Relaxed structures: amorphous SiO2/HfO2 with an oxide layer of 75% La and 25% Cs

Each slab has the added oxide between SiO2 below and HfO2 above. Learned potentials melted, quenched and relaxed it. DFT then relaxed only its middle, for up to 12 steps.

A slab (Cs2Hf24La6O106Si24), relaxed in r2SCAN:
162
Lattice="10.5 0 0 0 10.5 0 0 0 30" pbc="T T F"
O 5.676 0.878 5.234
O 5.989 3.707 5.367
O 4.788 8.552 5.45
O 7.83 5.786 5.642
O 5.156 6.067 5.997
Si 5.959 2.256 6.117
Si 6.423 5.077 6.143
O -0.001 6.681 6.089
O 2.629 6.923 6.129
Si 5.198 10.013 6.053
Si 4.192 7.309 6.356
O 2.158 2.069 6.511
O 1.403 4.589 6.506
Si 8.938 6.659 6.497
O 8.448 8.192 6.49
O 8.978 0.225 6.725
O 7.445 2.252 6.74
O 3.774 10.405 6.723
Si 1.363 6.176 6.829
O 10.113 2.678 7.032
O 6.44 9.789 7.075
O 4.737 2.256 7.217
Si 1.163 3.161 7.192
Si 3.377 1.341 7.306
Si 8.837 1.728 7.337
Si 8.029 9.513 7.282
O 6.666 4.734 7.737
O 8.926 6.031 8.007
O 4.245 7.67 7.954
O 1.363 6.406 8.457
O 6.693 7.176 8.578
O 1.645 3.34 8.748
Si 7.486 5.762 8.691
O 2.813 1.052 8.804
O 8.643 1.626 8.945
O 8.263 9.516 8.893
Si 5.213 7.354 9.194
Si 8.245 0.323 9.83
Si 2.198 2.216 9.782
O 4.062 6.26 9.797
Si 2.377 6.455 9.797
O 7.682 5.334 10.21
O 6.75 0.612 10.354
O 5.328 8.417 10.422
O 1.947 7.827 10.531
O 0.901 1.751 10.651
O 1.852 5.162 10.652
O 3.305 2.657 10.845
O 9.124 0.007 11.189
O 9.281 7.304 11.305
Si 8.672 5.834 11.402
O 9.848 4.729 11.587
O 5.671 2.564 11.74
Si 6.149 1.06 11.771
Si 0.935 4.913 11.945
Si 5.112 8.774 11.984
La 0.561 8.408 12.107
O 5.028 10.418 12.134
Si 4.164 3.062 12.18
Si 0.787 1.937 12.271
O 4.162 4.617 12.475
Si 8.874 0.602 12.716
O 1.296 3.458 12.657
O 7.701 5.764 12.734
O 9.721 1.971 12.787
O 3.822 8.311 12.81
O 6.5 8.284 12.766
O 1.428 0.596 12.905
O 7.291 0.908 12.937
O 1.169 6.164 12.939
O 3.818 2.199 13.51
Si 7.15 7.006 13.591
O 9.198 10.012 13.83
La 3.593 6.138 13.896
La 3.306 0.168 14.184
O 8.284 7.651 14.536
O 5.995 6.508 14.599
Cs 9.756 4.583 15.085
Hf 7.518 9.462 15.072
O 5.614 10.127 15.197
O 0.857 8.893 15.411
O 1.78 6.271 15.566
O 3.367 8.322 15.648
O 4.557 5.119 16.082
Si 1.868 7.8 16.061
O 0.723 1.286 16.474
Cs 6.14 2.405 16.514
O 8.45 10.405 16.529
Hf 6.031 6.309 16.676
O 6.696 8.315 16.667
O 3.449 0.438 16.769
Hf 10.398 10.013 16.767
Hf 4.759 9.284 16.87
O 7.486 5.167 17.33
La 2.907 5.418 17.57
O 1.738 7.67 17.682
Hf 2.073 1.505 17.93
O 4.665 7.322 17.906
O 9.67 8.368 17.925
O 1.615 3.565 18.12
O 1.151 10.203 18.445
O 5.529 10.053 18.519
O 7.864 2.942 18.848
O 4.729 4.666 18.987
La 7.704 9.018 19.04
O 3.839 1.644 19.248
O 9.894 5.579 19.186
Hf 0.402 7.337 19.221
Hf 7.968 4.934 19.265
O 7.024 6.702 19.535
O 1.879 5.977 19.732
O 1.172 1.897 19.89
O 9.191 0.536 19.984
Hf 0.99 4.036 20.014
Hf 4.681 3.179 20.241
Hf 4.67 0.002 20.299
La 4.871 6.759 20.287
Hf 0.698 0.04 20.366
O 6.062 1.485 20.634
Hf 8.054 2.06 20.553
O 10.218 8.666 20.619
O 2.809 9.614 20.721
O 9.622 3.554 20.823
O 6.515 4.019 20.839
O 5.995 9.015 20.831
O 2.847 3.751 20.885
O 1.032 0.044 22.469
O 4.532 0.048 22.47
O 8.025 0.049 22.47
O 1.033 5.294 22.468
O 4.531 5.297 22.468
O 8.024 5.298 22.469
O 1.037 2.768 22.66
O 4.537 2.771 22.666
O 8.036 2.772 22.666
O 1.038 8.019 22.662
O 4.538 8.021 22.666
O 8.035 8.023 22.666
Hf 2.787 3.886 22.953
Hf 6.285 3.888 22.955
Hf 9.787 3.885 22.952
Hf 2.788 9.135 22.954
Hf 6.285 9.138 22.957
Hf 9.787 9.135 22.953
Hf 1.037 1.299 24.053
Hf 4.537 1.3 24.055
Hf 8.036 1.302 24.055
Hf 1.037 6.548 24.051
Hf 4.537 6.548 24.054
Hf 8.036 6.551 24.054
O 2.787 0.005 24.425
O 6.282 0.009 24.43
O 9.783 0.006 24.422
O 2.786 5.255 24.424
O 6.282 5.258 24.427
O 9.783 5.256 24.421
O 2.785 2.447 24.48
O 9.789 2.447 24.479
O 6.288 2.45 24.481
O 2.786 7.697 24.48
O 6.288 7.7 24.482
O 9.789 7.696 24.478

A slab (Cs2Hf24La6O106Si24), relaxed in r2SCAN:
162
Lattice="10.5 0 0 0 10.5 0 0 0 30" pbc="T T F"
O 1.223 1.496 5.395
O 0.797 4.043 5.388
O 8.543 4.627 5.364
O 10.306 6.548 5.386
O 5.775 4.204 5.625
O 3.434 2.932 5.679
O 0.224 9.252 5.723
Si 10.056 5 5.868
Si 1.808 2.898 6.004
Si 1.114 0.074 6.176
Si 7.151 4.893 6.188
O 6.842 6.506 6.22
O 2.092 7.518 6.216
O 2.669 10.062 6.229
Si 0.482 7.724 6.268
O 4.549 8.046 6.526
Si 4.738 3.371 6.582
Si 3.081 8.616 6.864
Si 5.918 7.465 7.157
O 5.706 2.26 7.352
O 0.391 0.531 7.544
O 10.038 4.964 7.499
O 1.788 3.089 7.641
O 7.397 4.171 7.634
O 6.677 8.809 7.639
O 8.363 1.619 7.729
O 4.088 4.281 7.778
O 0.072 7.45 7.843
Si 7.131 2.637 8.119
Si 9.507 0.617 8.352
O 5.611 6.534 8.449
O 2.691 8.867 8.429
Si 2.647 4.184 8.514
O 1.87 5.605 8.503
Si 0.286 5.98 8.524
O 8.942 9.605 8.456
Si 7.537 9.067 8.984
O 6.795 10.32 9.73
O 9.662 1.271 9.835
O 7.201 2.572 9.751
O 2.806 3.582 9.96
O 10.184 5.836 9.99
Si 5.821 7.095 10.016
O 7.325 7.79 9.965
Si 2.946 8.717 10.032
O 4.821 8.695 10.259
O 2.321 10.136 10.531
Si 8.552 2.172 10.622
Si 5.641 10.127 10.839
O 4.53 0.789 10.874
O 2.602 7.482 10.925
O 9.173 3.598 11.009
Si 10.08 4.893 11.303
O 5.536 6.207 11.268
Si 2.464 3.62 11.53
Si 3.056 0.62 11.598
O 1.03 4.364 11.792
O 2.346 2.027 11.906
O 8.175 1.374 11.956
O 3.592 4.409 12.297
O 6.337 10.03 12.284
O 9.301 5.783 12.375
O 3.206 10.236 12.926
La 5.937 4.266 13.027
Si 7.059 0.835 13.053
La 3.414 6.736 13.169
O 6.03 2.035 13.302
Si 9.089 5.845 14.01
La 9.571 9.309 14.229
O 0.966 0.2 14.332
O 7.857 0.311 14.334
Si 2.376 9.948 14.33
O 7.874 4.812 14.418
O 8.418 7.276 14.399
O 2.096 8.322 14.447
O 4.978 7.591 14.554
O 4.41 4.663 14.691
O 0.062 5.743 14.66
Cs 0.339 2.852 15.465
O 3.485 10.241 15.474
Hf 4.027 8.397 16.137
Si 3.955 4.968 16.224
O 3.258 6.452 16.196
Cs 5.482 1.701 16.262
La 7.186 6.469 16.417
O 9.739 8.743 16.375
La 0.763 6.891 16.64
O 2.731 4.085 16.869
O 5.415 4.809 17.007
O 9.191 5.506 17.215
O 5.612 8.61 17.338
O 2.458 8.591 17.495
La 9.275 9.954 18.302
O 0.768 0.62 18.734
O 7.215 0.646 18.695
O 0.393 3.287 18.706
O 4.122 2.943 18.802
O 7.559 3.344 18.767
O 0.906 5.773 18.779
O 7.129 5.875 18.798
Hf 2.337 4.149 18.927
O 4.026 0.058 18.965
Hf 9.256 4.519 18.95
O 3.936 5.539 18.969
Hf 5.706 4.288 19.119
Hf 2.107 9.645 19.141
Hf 5.91 9.644 19.13
O 0.27 8.465 19.273
O 7.751 8.568 19.361
O 5.485 8.055 20.331
Hf 4.034 1.621 20.377
Hf 0.442 1.833 20.373
Hf 7.569 1.842 20.375
Hf 0.711 6.905 20.398
Hf 7.307 6.972 20.4
O 2.477 8.078 20.419
O 2.268 2.82 20.482
Hf 3.962 6.756 20.503
O 5.788 2.847 20.626
O 9.258 3.045 20.62
O 9.259 5.961 20.586
O 9.26 0.477 20.756
O 2.244 0.337 20.904
O 5.8 0.311 20.885
O 2.244 5.529 20.923
O 5.746 5.54 20.895
O 0.501 1.508 22.528
O 4.008 1.504 22.523
O 7.513 1.504 22.523
O 0.511 6.76 22.537
O 4.017 6.759 22.529
O 7.512 6.757 22.532
O 0.508 4.234 22.726
O 4.012 4.231 22.714
O 7.511 4.229 22.723
O 0.506 9.479 22.729
O 4.008 9.479 22.722
O 7.511 9.476 22.724
Hf 2.257 0.096 23.012
Hf 5.76 0.093 23.006
Hf 9.257 0.096 23.012
Hf 2.262 5.35 23.013
Hf 5.762 5.348 23.011
Hf 9.259 5.349 23.019
Hf 0.507 2.761 24.113
Hf 4.01 2.761 24.105
Hf 7.508 2.757 24.109
Hf 0.509 8.012 24.122
Hf 4.01 8.01 24.116
Hf 7.509 8.009 24.119
O 2.257 1.469 24.48
O 5.76 1.465 24.475
O 9.255 1.466 24.486
O 2.263 3.909 24.535
O 5.756 3.907 24.535
O 9.257 3.908 24.543
O 2.268 6.718 24.487
O 5.76 6.715 24.488
O 9.258 6.717 24.494
O 2.259 9.161 24.543
O 5.759 9.159 24.539
O 9.257 9.16 24.547

A slab (Cs2Hf24La6O106Si24), relaxed in r2SCAN:
162
Lattice="10.5 0 0 0 10.5 0 0 0 30" pbc="T T F"
O 4.267 8.167 5.34
O 5.078 5.465 5.394
O 4.216 2.88 5.468
O 3.462 0.288 5.583
O 9.48 2.924 5.78
O 6.843 3.628 5.832
O 1.594 2.156 5.862
Si 5.203 6.975 6.019
O 1.657 8.867 5.979
Si 3.172 1.799 6.139
Si 5.261 3.991 6.093
O 6.788 7.422 6.122
Si 3.259 9.254 6.09
O 10.28 0.239 6.215
O 8.656 5.58 6.303
Si 0.085 1.847 6.411
Si 8.335 3.964 6.407
O 9.494 8.159 6.351
Si 0.212 9.227 6.702
Si 8.275 7.118 6.783
O 4.516 6.729 7.459
O 4.916 3.97 7.706
O 3.715 9.208 7.661
O 3.427 1.845 7.75
O 0.013 2.103 8.013
O 8.313 3.641 7.987
O 0.502 9.185 8.321
O 8.092 7.309 8.403
Si 3.869 7.798 8.458
Si 4.4 2.756 8.679
Si 9.313 2.744 8.881
O 2.362 7.375 8.886
O 5.733 1.923 9.074
Si 0.941 8.017 9.35
O 10.322 6.89 9.418
O 8.328 1.649 9.573
O 4.758 8.017 9.787
Si 6.842 1.195 9.941
O 3.689 3.363 9.985
Si 8.691 6.913 9.96
O 7.007 10.098 9.956
O 9.961 3.491 10.146
O 6.985 6.584 10.432
O 1.204 8.816 10.749
O 8.813 8.334 10.842
Si 5.724 7.404 10.913
O 9.133 5.716 11.133
Si 7.738 9.414 11.259
O 7.572 3.701 11.427
Si 9.19 4.134 11.427
O 6.206 1.521 11.461
Si 3.583 3.61 11.574
O 2.799 4.985 11.93
O 6.346 8.647 11.864
O 4.823 6.612 11.996
O 2.862 2.32 12.208
Si 6.465 2.933 12.28
O 5.064 3.736 12.254
Si 1.635 8.92 12.267
O 8.124 10.433 12.437
O 2.561 10.246 12.531
Si 3.428 6.261 12.747
O 2.487 7.611 12.713
O 9.705 3.559 12.84
Si 2.609 1.19 13.328
O 0.36 9.102 13.259
La 5.802 0.01 13.423
Cs 7.47 6.022 13.471
O 6.853 2.438 13.773
La 9.403 1.471 14.092
O 3.882 0.986 14.342
O 1.349 1.545 14.257
O 3.615 5.948 14.296
O 8.799 8.431 14.704
Si 10.407 8.808 14.806
O 7.286 0.12 15.183
O 6.206 8.13 15.151
Cs 0.471 4.809 15.27
O 0.86 7.731 15.506
Si 7.51 9.054 15.539
O 10.419 10.187 15.666
La 3.17 7.522 15.88
O 6.32 4.879 15.97
O 9.064 2.446 16.332
La 6.578 2.819 16.343
La 2.502 0.99 16.528
Hf 6.716 6.64 16.773
O 8.637 6.013 16.862
O 3.536 9.514 17.047
O 7.673 8.726 17.09
O 4.322 2.357 17.223
O 4.654 6.61 17.385
La 9.698 9.554 17.974
O 0.614 1.084 18.138
Hf 9.548 2.48 18.306
O 10.468 4.292 18.457
O 7.881 3.837 18.647
O 8.254 0.883 18.68
O 7.111 6.782 18.721
O 2.422 7.585 18.707
O 2.603 4.224 18.752
Hf 9.065 5.791 18.802
O 10.136 7.482 18.794
O 3.082 0.711 19.015
Hf 3.75 5.947 19.1
Hf 3.828 9.217 19.092
Hf 3.964 2.667 19.165
O 5.744 9.669 19.545
O 5.066 4.484 19.569
O 5.694 2.076 19.936
O 4.727 7.447 20.055
O 0.312 9.569 20.119
Hf 1.379 0.756 20.246
Hf 7.072 0.598 20.261
O 0.143 2.396 20.266
Hf 1.168 4.183 20.289
Hf 1.065 7.613 20.298
Hf 6.83 3.923 20.353
Hf 6.641 7.77 20.354
O 0.014 5.812 20.545
O 2.68 2.491 20.805
O 7.75 5.796 20.784
O 2.559 5.892 20.797
O 2.72 9.346 20.786
O 7.945 9.294 20.799
O 7.986 2.354 20.907
O 1.455 0.614 22.454
O 6.705 0.611 22.455
O 1.455 4.112 22.456
O 6.702 4.113 22.456
O 1.455 7.613 22.454
O 6.705 7.609 22.454
O 3.982 0.613 22.655
O 9.235 0.61 22.654
O 3.983 4.115 22.655
O 9.233 4.107 22.655
O 3.984 7.613 22.653
O 9.233 7.61 22.652
Hf 2.872 2.364 22.939
Hf 8.122 2.358 22.94
Hf 2.871 5.864 22.94
Hf 8.122 5.859 22.939
Hf 2.872 9.362 22.939
Hf 8.123 9.361 22.939
Hf 0.211 0.608 24.042
Hf 5.458 0.611 24.042
Hf 0.208 4.107 24.042
Hf 5.457 4.113 24.043
Hf 0.208 7.609 24.041
Hf 5.46 7.611 24.041
O 1.506 2.36 24.412
O 6.753 2.36 24.411
O 1.506 5.863 24.413
O 6.757 5.864 24.414
O 1.506 9.36 24.412
O 6.755 9.364 24.411
O 4.312 2.365 24.467
O 9.565 2.358 24.467
O 4.315 5.865 24.466
O 9.566 5.859 24.464
O 4.314 9.361 24.466
O 9.565 9.359 24.466

A slab (Cs2Hf24La6O106Si24), relaxed in r2SCAN:
162
Lattice="10.5 0 0 0 10.5 0 0 0 30" pbc="T T F"
O 6.141 0.869 5.341
O 5.346 5.989 5.519
O 4.824 8.987 5.462
O 8.602 1.873 5.628
O 6.362 3.542 5.567
O 3.577 0.885 5.961
Si 7.016 2.098 5.968
Si 4.957 0.007 6.069
O 0.947 1.643 6.102
O 10.083 3.88 6.091
Si 5.143 7.518 6.129
O 1.465 5.712 6.195
O 9.335 6.486 6.152
Si 9.977 2.309 6.436
Si 5.979 4.816 6.497
Si 10.425 5.354 6.647
O 6.708 7.78 6.609
Si 2.174 0.802 6.782
O 1.809 9.721 6.753
Si 7.979 6.825 7.027
O 3.753 7.246 6.992
O 7.331 5.355 7.216
Si 2.366 6.455 7.346
O 6.782 2.084 7.58
O 5.356 10.391 7.666
O 5.014 4.557 7.778
O 1.222 7.476 7.891
O 9.706 1.882 7.983
Si 1.21 9.049 8.101
O 10.347 5.186 8.262
O 8.545 7.534 8.347
Si 6.513 0.741 8.438
O 2.41 1.189 8.378
O 10.334 9.829 8.376
O 2.702 5.34 8.473
O 7.905 10.429 8.456
Si 9.359 0.531 8.817
Si 4.13 4.897 9.094
O 2.043 9.454 9.489
Si 2.335 0.543 9.837
O 6.019 1.402 9.833
O 4.045 3.389 9.781
Si 10.388 4.953 9.877
Si 8.367 7.125 9.868
O 4.905 5.912 10.082
O 10.222 3.413 10.258
O 9.311 0.922 10.356
O 9.003 5.788 10.356
O 3.726 0.774 10.56
Si 4.716 2.094 10.563
O 1.068 5.658 10.69
O 7.623 8.148 10.731
O 1.27 1.289 10.815
Si 10.293 2.006 11.073
Si 4.885 6.146 11.763
O 3.272 6.144 12.032
O 5.407 7.72 11.963
O 4.899 2.549 12.061
Si 1.718 5.667 12.244
Si 6.883 8.379 12.258
O 9.963 2.063 12.602
O 6.919 9.915 12.566
O 5.762 5.208 12.652
Cs 2.696 9.022 12.655
O 1.52 4.241 12.936
O 0.998 6.748 13.183
O 7.853 7.505 13.228
Si 4.844 2.127 13.674
O 3.802 0.902 13.758
La 1.709 2.075 13.82
La 8.27 0.747 14.009
O 6.394 2.082 14.092
O 4.114 3.321 14.585
O 0.149 0.667 14.857
Si 7.807 7.65 14.891
La 6.168 4.712 15.028
La 0.386 5.559 15.126
O 7.917 9.236 15.249
O 6.425 6.997 15.359
O 9.079 6.932 15.615
O 0.831 3.292 15.683
Cs 4.62 9.35 15.948
O 7.7 3.458 16.218
O 8.625 1.123 16.662
Hf 0.238 1.545 16.658
O 2.29 1.347 16.78
O 1.953 5.854 16.76
O 5.885 1.419 16.902
La 3.176 3.607 16.886
Si 7.344 2.128 17.044
O 5.084 5.046 17.193
La 8.919 9.243 17.453
O 0.504 10.353 17.933
O 6.912 9.896 18.494
O 0.613 2.385 18.559
O 0.104 7.564 18.644
O 7.291 2.233 18.695
Hf 1.95 6.338 18.707
O 3.862 7.304 18.69
O 7.461 7.393 18.706
O 3.86 10.137 18.664
Hf 2.136 0.843 18.835
O 3.872 2.192 18.755
O 7.511 4.911 18.761
Hf 5.729 6.048 18.799
Hf 5.571 0.817 18.973
O 0.359 5.03 19.111
O 2.938 4.688 19.232
Hf 9.094 6.045 19.312
O 9.061 9.69 19.985
O 5.518 4.627 20.228
Hf 3.83 8.7 20.204
Hf 7.205 8.792 20.247
Hf 0.147 3.293 20.281
Hf 3.904 3.386 20.35
Hf 7.369 3.476 20.275
Hf 0.266 8.773 20.317
O 1.954 9.889 20.296
O 5.58 7.358 20.646
O 5.507 9.915 20.579
O 5.613 2.104 20.716
O 9.068 2.152 20.749
O 2.044 2.251 20.709
O 9.025 4.626 20.723
O 2.019 7.327 20.652
O 9.08 7.329 20.826
O 0.305 3.27 22.401
O 3.799 3.272 22.399
O 7.307 3.269 22.398
O 0.304 8.519 22.396
O 3.799 8.522 22.396
O 7.307 8.52 22.394
O 0.308 0.743 22.591
O 3.807 0.747 22.59
O 7.308 0.745 22.592
O 0.309 5.992 22.592
O 3.807 5.996 22.591
O 7.309 5.994 22.586
Hf 2.057 1.864 22.884
Hf 5.558 1.862 22.882
Hf 9.059 1.861 22.884
Hf 2.057 7.113 22.883
Hf 5.559 7.111 22.877
Hf 9.059 7.111 22.879
Hf 0.308 4.526 23.985
Hf 3.807 4.529 23.983
Hf 7.309 4.528 23.979
Hf 0.307 9.775 23.981
Hf 3.806 9.778 23.98
Hf 7.308 9.774 23.979
O 5.557 8.485 24.345
O 9.057 8.483 24.349
O 2.058 0.428 24.41
O 5.557 0.426 24.409
O 9.058 0.424 24.411
O 2.056 3.236 24.356
O 5.556 3.237 24.35
O 9.058 3.234 24.354
O 2.06 5.679 24.412
O 5.56 5.677 24.406
O 9.056 5.677 24.408
O 2.055 8.486 24.352

A slab (Cs2Hf24La6O106Si24), relaxed in r2SCAN:
162
Lattice="10.5 0 0 0 10.5 0 0 0 30" pbc="T T F"
O 1.266 4.502 5.411
O 0.423 7.21 5.519
O 9.204 5.132 5.588
O 2.024 1.841 5.736
O 6.231 4.824 5.776
O 7.524 7.031 5.844
O 1.295 9.807 5.804
O 6.347 9.361 5.926
Si 0.225 5.643 5.975
O 9.134 9.117 5.959
O 3.734 3.728 6.12
Si 2.143 3.384 6.24
Si 7.704 5.474 6.182
Si 0.193 8.676 6.244
O 3.873 10.435 6.328
Si 7.675 8.526 6.406
Si 2.305 0.413 6.47
Si 4.957 4.532 6.804
Si 5.14 9.681 7.001
O 4.251 5.845 7.443
O 0.579 5.734 7.569
O 7.866 5.01 7.731
O 4.654 8.32 7.74
O 9.882 0.524 7.831
O 1.551 3.405 7.782
O 0.396 8.59 7.836
O 5.615 3.677 8.021
O 7.579 8.41 8.031
O 2.048 0.667 8.053
O 5.914 10.472 8.203
O 7.849 2.363 8.47
Si 4.088 7.032 8.53
Si 7.139 3.821 8.55
Si 1.022 4.642 8.694
Si 0.671 0.473 8.906
O 2.556 7.418 8.88
Si 8.944 1.281 8.971
Si 7.001 9.549 9.026
Si 1.189 8.236 9.184
O 10.189 4.672 9.61
O 8.061 0.102 9.657
O 10.348 1.586 9.833
O 2.208 4.769 9.84
O 1.114 9.723 9.873
O 4.699 6.709 9.967
O 6.997 4.221 10.099
O 0.198 7.281 10.095
O 6.446 8.665 10.212
Cs 4.481 1.901 10.57
Si 10.141 5.871 10.743
O 8.642 5.888 11.332
Si 7.745 4.481 11.548
Si 2.196 4.861 11.517
Si 4.193 7.14 11.512
O 8.878 3.297 11.604
O 3.385 8.471 11.738
Si 6.53 8.604 11.799
O 0.747 5.516 11.892
O 3.429 5.773 12
O 2.363 3.417 12.209
O 5.66 7.362 12.294
O 6.035 10.163 12.261
O 7.991 8.855 12.513
O 8.432 1.035 12.709
O 0.335 1.818 12.7
O 6.762 4.417 12.774
Si 9.335 2.411 12.885
Cs 0.645 8.925 13.028
O 2.854 0.993 13.086
Si 7.495 10.34 13.122
Si 1.827 2.225 13.272
La 4.289 9.996 14.125
O 9.101 3.21 14.241
O 7.009 10.289 14.597
O 1.656 2.688 14.814
O 3.901 7.886 14.975
La 6.71 4.12 15.179
O 6.436 6.588 15.397
O 4.807 1.047 15.76
O 0.029 7.32 15.758
Si 5.205 7.505 15.959
O 7.598 2.091 16.228
Hf 6.615 0.406 16.546
La 9.857 2.965 16.477
O 5.759 8.944 16.459
La 3.184 2.544 16.646
La 8.537 7.313 16.573
O 4.825 4.123 16.673
La 2.052 7.6 16.704
O 1.546 9.907 16.705
O 8.258 4.739 16.921
O 8.277 9.691 17.107
O 1.368 4.16 17.173
O 4.426 6.744 17.151
Hf 4.719 5.147 18.407
O 6.718 0.779 18.628
O 10 1.129 18.61
O 2.706 1.232 18.58
O 9.728 6.337 18.646
Hf 1.284 10.308 18.581
O 6.563 6.269 18.687
O 2.771 6.161 18.768
O 9.905 3.761 18.869
Hf 1.315 4.729 19.037
Hf 8.055 4.749 19.013
Hf 8.517 10.15 18.997
O 3.287 3.725 19.103
O 6.183 3.703 19.072
O 2.29 8.689 19.066
O 10.241 9.047 19.259
O 7.932 8.478 19.982
Hf 6.527 2.034 20.18
O 4.774 8.48 20.215
Hf 2.858 2.128 20.332
Hf 9.96 2.29 20.343
Hf 3.092 7.432 20.325
Hf 9.782 7.376 20.283
Hf 6.32 7.346 20.381
O 8.168 3.234 20.471
O 1.2 3.34 20.529
O 4.678 5.945 20.635
O 1.202 0.794 20.688
O 8.261 0.787 20.721
O 8.191 6.014 20.73
O 1.098 6.354 20.686
O 4.699 1.41 20.754
O 2.931 4.268 22.317
O 6.434 4.26 22.32
O 9.931 4.263 22.318
O 2.926 9.514 22.317
O 6.432 9.511 22.323
O 9.922 9.514 22.321
O 2.931 1.538 22.519
O 6.431 1.535 22.526
O 9.929 1.539 22.521
O 2.929 6.791 22.503
O 6.428 6.785 22.511
O 9.926 6.788 22.507
Hf 1.178 0.424 22.807
Hf 4.679 0.424 22.813
Hf 8.18 0.421 22.814
Hf 1.177 5.673 22.795
Hf 4.677 5.671 22.801
Hf 8.178 5.669 22.801
Hf 2.931 3.01 23.903
Hf 6.433 3.006 23.908
Hf 9.933 3.01 23.905
Hf 2.927 8.255 23.896
Hf 6.429 8.252 23.901
Hf 9.927 8.253 23.899
O 1.182 1.858 24.334
O 4.68 1.858 24.34
O 8.182 1.856 24.342
O 1.18 4.299 24.268
O 4.678 4.298 24.273
O 8.183 4.297 24.276
O 1.179 7.103 24.323
O 4.675 7.103 24.327
O 8.178 7.101 24.328
O 1.174 9.544 24.272
O 4.674 9.542 24.275
O 8.176 9.541 24.281

A slab (Cs2Hf24La6O106Si24), relaxed in r2SCAN:
162
Lattice="10.5 0 0 0 10.5 0 0 0 30" pbc="T T F"
O 4.432 2.27 5.265
O 1.666 3.479 5.382
O 6.175 0.134 5.55
O 9.395 3.806 5.609
O 7.003 2.709 5.683
O 8.606 9.774 5.934
Si 5.783 1.675 5.992
Si 3.135 2.977 5.998
O 7.207 5.324 6.225
O 6.801 7.912 6.207
Si 0.353 3.848 6.333
Si 7.929 3.869 6.335
O 0.163 8.031 6.257
Si 7.053 9.508 6.376
O 0.58 0.2 6.49
O 3.737 4.37 6.563
O 2.503 6.864 6.71
Si 10.016 9.482 6.673
O 0.433 5.36 6.95
O 2.725 1.775 7.003
Si 6.63 6.561 7.112
Si 0.928 6.899 7.163
Si 3.577 5.791 7.309
O 5.041 6.431 7.4
Si 1.262 1.297 7.493
O 0.365 2.667 7.48
O 5.627 1.62 7.626
O 8.175 3.65 7.922
O 6.676 9.743 7.949
O 9.646 9.429 8.241
O 7.392 6.573 8.556
Si 6.426 0.661 8.684
O 2.892 5.455 8.74
O 0.65 7.372 8.718
O 1.536 0.612 8.922
O 7.923 1.244 8.947
Si 7.904 2.842 9.341
Si 10.217 8.524 9.428
Si 7.711 6.961 10.056
O 5.918 0.176 10.164
O 6.491 3.109 10.23
O 2.714 3.406 10.16
Si 3.091 4.984 10.224
O 8.926 7.994 10.221
O 9.047 3.212 10.44
Si 1.728 10.453 10.374
O 0.465 9.435 10.544
O 6.27 7.478 10.557
O 3.049 9.579 10.611
O 4.604 5.352 10.721
O 8.298 5.671 10.819
O 2.054 5.673 11.224
O 1.736 1.219 11.416
Si 2.741 2.495 11.495
Si 8.987 4.415 11.541
Si 5.241 6.644 11.478
O 4.283 2.064 11.565
Si 5.804 2.617 11.68
Si 6.263 10.366 11.797
O 4.089 7.577 12.049
O 10.45 4.582 12.129
Si 3.51 9.118 12.142
O 6.705 1.402 12.251
O 7.321 9.382 12.465
O 4.814 10.021 12.476
Si 1.48 4.936 12.566
O 2.243 3.447 12.733
O 6.215 6.183 12.688
O 5.626 3.693 12.897
O 8.081 4.164 12.859
Cs 9.987 7.916 13.174
O 2.315 9.127 13.17
Si 6.681 4.801 13.448
Cs 9.724 1.277 13.569
O 1.603 5.86 13.798
La 6.612 8.07 14.666
O 6.784 5.322 14.922
La 2.474 7.623 15.144
O 4.639 8.735 15.481
O 8.441 7.964 15.746
La 3.212 2.791 15.858
O 0.778 1.65 16.001
O 3.7 5.381 16.016
O 0.767 9.069 16.271
O 3.353 0.425 16.437
O 0.917 6.31 16.459
O 5.122 3.013 17.012
Hf 1.477 0.186 17.075
La 6.024 5.246 17.167
Hf 4.454 9.366 17.43
O 7.668 3.548 17.473
O 1.869 3.649 17.483
La 9.845 7.553 17.506
Hf 2.441 5.495 17.556
O 5.949 7.891 17.594
O 3.069 7.812 17.65
La 9.827 2.806 17.866
O 5.503 0.341 18.42
Hf 6.294 2.351 18.545
O 0.379 0.815 18.644
O 7.81 6.302 18.803
O 8.077 1.388 18.876
O 4.161 5.448 18.89
O 2.829 10.126 18.922
O 1.259 6.384 19.035
Hf 6.488 7.788 19.519
O 4.5 2.424 19.72
Hf 2.638 7.921 19.657
O 7.99 9.007 19.717
O 9.789 4.123 19.833
O 6.475 3.934 19.94
O 4.654 8.728 19.921
O 0.938 8.791 20.147
Hf 4.407 0.443 20.259
Hf 1.039 0.2 20.45
Hf 8.05 0.28 20.501
Hf 4.291 4.324 20.525
Hf 8.069 5.173 20.476
O 2.396 3.895 20.572
Hf 0.891 5.19 20.625
O 6.264 0.97 21.025
O 6.385 6.44 21.019
O 9.796 1.032 21.079
O 2.696 1.054 21.106
O 9.685 6.328 21.109
O 2.707 6.525 21.101
O 0.982 5.148 22.692
O 7.991 5.15 22.692
O 4.481 5.151 22.69
O 0.983 10.399 22.691
O 4.484 10.402 22.691
O 7.991 10.398 22.692
O 0.982 2.427 22.888
O 4.479 2.429 22.884
O 7.98 2.427 22.889
O 0.979 7.676 22.891
O 4.479 7.678 22.888
O 7.976 7.676 22.89
Hf 2.73 1.315 23.175
Hf 6.229 1.317 23.176
Hf 9.731 1.313 23.175
Hf 2.728 6.566 23.177
Hf 6.227 6.565 23.178
Hf 9.728 6.564 23.178
Hf 0.982 3.9 24.276
Hf 4.48 3.901 24.275
Hf 7.983 3.9 24.276
Hf 7.98 9.15 24.277
Hf 0.98 9.151 24.277
Hf 4.48 9.151 24.276
O 2.73 5.196 24.649
O 6.231 5.194 24.647
O 2.729 10.446 24.648
O 6.232 10.445 24.646
O 9.732 10.444 24.649
O 2.732 2.754 24.701
O 6.228 2.755 24.701
O 9.732 2.754 24.699
O 9.732 5.195 24.651
O 2.73 8.006 24.702
O 6.226 8.004 24.704
O 9.727 8.004 24.701
